Relaxed surfaces of MnPd5Cd2 (C2/m)

Miller indices refer to the conventional cell with roughly a = 9.5 Å, b = 5.8 Å, c = 9.5 Å, beta = 105.7°. A slab's termination, or an adsorbate's site, needn't be the most stable one. Unless it was free, the lattice is the bulk crystal's, which may come from another functional.

A (001) slab (4 Cd, 2 Mn and 10 Pd atoms, net moment 9.3 μB), relaxed in RPBE:
16
Lattice="5.6741 0 0 2.5267 5.0805 0 0 0 21.3703" pbc="T T F"
Cd 2.002 1.24 7.101
Cd 6.023 3.731 7.089
Pd 4.82 1.16 7.389
Pd 3.185 3.8 7.389
Pd 6.488 2.28 9.508
Pd 4.93 4.794 9.508
Pd 3.632 2.25 9.623
Mn 7.749 4.801 9.665
Pd 0.986 0.611 11.747
Mn 5.069 3.14 11.705
Pd 3.804 0.581 11.862
Pd 2.214 3.147 11.862
Pd 5.471 1.701 13.982
Pd 3.96 4.141 13.982
Cd 2.616 1.621 14.27
Cd 6.796 4.21 14.281

A (001) slab with H added as an adsorbate (4 Cd, 1 H, 2 Mn and 10 Pd atoms, net moment 9.3 μB), relaxed in RPBE with the first 8 atoms held:
17
Lattice="5.6741 0 0 2.5267 5.0805 0 0 0 21.3703" pbc="T T F"
Cd 6.023 3.731 5.839
Cd 2.002 1.24 5.851
Pd 4.82 1.16 6.139
Pd 3.185 3.8 6.139
Pd 6.488 2.28 8.258
Pd 4.93 4.794 8.258
Pd 3.632 2.25 8.373
Mn 7.749 4.801 8.415
Mn 5.069 3.139 10.445
Pd 0.99 0.598 10.54
Pd 3.817 0.574 10.604
Pd 2.216 3.151 10.608
Pd 5.499 1.735 12.781
Pd 3.998 4.139 12.8
Cd 2.633 1.619 12.994
Cd 6.837 4.238 13.02
H 4.757 2.934 13.836
